Relaxed point defects in Ga2AsP (P-4m2)

Each is one defect in a periodic cell, named by the atoms that it adds and removes. Nearby atoms may have rearranged, and its site needn't be the most stable one. Unless it was free, the lattice is the bulk crystal's, which may come from another functional.

One interstitial Cd atom (As12CdGa24P12, charge +2), relaxed in r2SCAN:
49
Lattice="-3.9287 -7.8574 -5.559 3.9287 -7.8574 5.559 -7.8574 3.9287 5.559" pbc="T T T"
P -1.963 -9.848 -2.763
P -6.008 -5.915 -2.683
P -1.961 -5.909 -2.712
Ga -2.005 -11.826 -1.463
Ga -5.896 -7.911 -1.396
Ga -1.964 -7.913 -1.412
Ga -5.873 -3.902 -1.429
Ga -1.966 -3.909 -1.415
As -0.047 -11.776 0.005
As -7.845 -7.878 0.041
As -3.926 -7.868 0.014
As 0.003 -7.872 0.007
As -7.834 -3.965 0.021
As -0.002 -3.951 0.013
As -3.924 -3.937 0.011
As -0.052 -0.059 0.011
Ga -3.897 -9.838 1.422
Ga -3.894 -5.902 1.424
Ga -0.016 -5.912 1.437
Ga -3.873 -1.982 1.438
Ga 0.005 -9.812 1.455
Ga -7.882 -5.928 1.463
Ga 0.007 -2.016 1.472
Ga -0.199 -13.777 1.565
Ga -7.666 -1.976 1.591
P -5.895 -9.847 2.735
P -5.878 -5.821 2.734
P -1.96 -9.836 2.779
P 1.958 -9.838 2.785
P -1.962 -5.905 2.786
P 1.944 -5.919 2.777
P -1.946 -1.985 2.803
P -5.768 -1.98 2.873
Ga -5.911 -11.948 4.003
Ga -5.89 -7.737 3.997
Ga -1.926 -7.874 4.091
Ga 1.926 -7.869 4.095
Ga -1.958 -3.953 4.123
Ga -5.872 -3.946 4.181
Ga -5.877 -0.02 4.187
Cd -5.895 -9.831 5.622
As -3.879 -7.852 5.564
As 0.004 -7.887 5.565
As -3.903 -3.953 5.58
As -0.004 -3.947 5.567
Ga -3.964 -5.895 7.007
Ga -0.015 -5.917 6.96
Ga -3.97 -1.992 6.999
P -1.974 -6.006 8.295

One interstitial Cd atom (As12CdGa24P12), relaxed in r2SCAN:
49
Lattice="-3.9287 -7.8574 -5.559 3.9287 -7.8574 5.559 -7.8574 3.9287 5.559" pbc="T T T"
P -6.131 -5.897 -2.669
Ga -1.942 -3.921 -1.469
Ga -1.988 -11.791 -1.443
Ga -5.924 -7.88 -1.4
Ga -1.963 -7.856 -1.444
Ga -5.916 -3.897 -1.428
As -0.024 -11.774 -0.005
As -3.934 -7.842 0.002
As -7.86 -3.913 0.007
As -3.905 -3.91 -0.047
As -0.023 -0.019 0
As -7.835 -7.856 0.079
Ga -3.948 -9.818 1.436
Ga -0.019 -9.805 1.426
Ga -7.847 -5.852 1.44
Ga -0.002 -5.886 1.434
Ga -3.893 -5.848 1.392
Ga -3.826 -1.967 1.415
Ga 0.04 -1.978 1.447
Ga -0.247 -13.751 1.613
Ga -7.629 -1.945 1.619
P -5.858 -5.672 2.687
P -5.901 -9.827 2.799
P -1.981 -9.819 2.76
P -9.796 -5.893 2.788
P -1.962 -5.881 2.77
P 1.952 -5.896 2.786
P -9.824 -1.963 2.768
P -1.913 -1.964 2.788
P -5.66 -1.969 2.876
Ga -5.912 -12.003 3.935
Ga -5.899 -7.648 3.922
Ga -1.953 -7.855 4.088
Ga 1.961 -7.871 4.088
Ga -1.969 -3.927 4.118
Ga -5.839 -3.891 4.177
Ga -5.836 -0.044 4.177
As -3.918 -7.865 5.527
As 0.012 -7.88 5.522
As -7.848 -3.911 5.549
As -7.841 -0.004 5.549
Cd -5.907 -9.82 5.567
As -3.897 -3.943 5.609
As -0.02 -3.937 5.569
Ga -0.079 -5.936 6.947
Ga -3.979 -5.939 6.972
Ga -3.936 -1.978 7.031
P -2.015 -6.117 8.251
P -5.91 -5.898 8.309

One interstitial Cd atom (As12CdGa24P12, charge +1, atomic moments summing to 0.5 μB), relaxed in r2SCAN:
49
Lattice="-3.9287 -7.8574 -5.559 3.9287 -7.8574 5.559 -7.8574 3.9287 5.559" pbc="T T T"
P -1.954 -9.842 -2.76
P -6.059 -5.914 -2.674
P -1.963 -5.912 -2.738
Ga -1.999 -11.815 -1.448
Ga -5.907 -7.904 -1.394
Ga -1.964 -7.895 -1.414
Ga -5.893 -3.911 -1.418
Ga -1.951 -3.925 -1.436
As -0.04 -11.78 0.006
As -3.932 -7.865 0.018
As 0.007 -7.866 0.01
As -7.843 -3.956 0.023
As 0.007 -3.952 0.009
As -3.912 -3.934 -0.01
As -0.043 -0.049 0.01
As -7.843 -7.876 0.059
Ga -3.921 -9.84 1.435
Ga -3.898 -5.884 1.418
Ga -0.008 -5.907 1.444
Ga -3.846 -1.986 1.435
Ga -0.008 -9.817 1.451
Ga -7.868 -5.906 1.458
Ga 0.025 -2.008 1.462
Ga -0.214 -13.772 1.589
Ga -7.656 -1.971 1.604
P -5.874 -5.764 2.72
P -5.9 -9.847 2.768
P -1.971 -9.838 2.78
P 1.955 -9.841 2.774
P -1.963 -5.903 2.784
P 1.951 -5.916 2.787
P -1.925 -1.987 2.804
P -5.722 -1.985 2.874
Ga -5.911 -11.975 3.984
Ga -5.897 -7.709 3.973
Ga -1.937 -7.872 4.097
Ga 1.937 -7.879 4.098
Ga -1.966 -3.952 4.13
Ga -5.86 -3.93 4.181
Ga -5.863 -0.042 4.183
Cd -5.9 -9.835 5.6
As -3.895 -7.864 5.552
As 0.006 -7.893 5.554
As -3.905 -3.956 5.599
As -0.012 -3.954 5.575
Ga -3.967 -5.921 6.997
Ga -0.047 -5.935 6.966
Ga -3.953 -1.991 7.015
P -1.995 -6.061 8.287
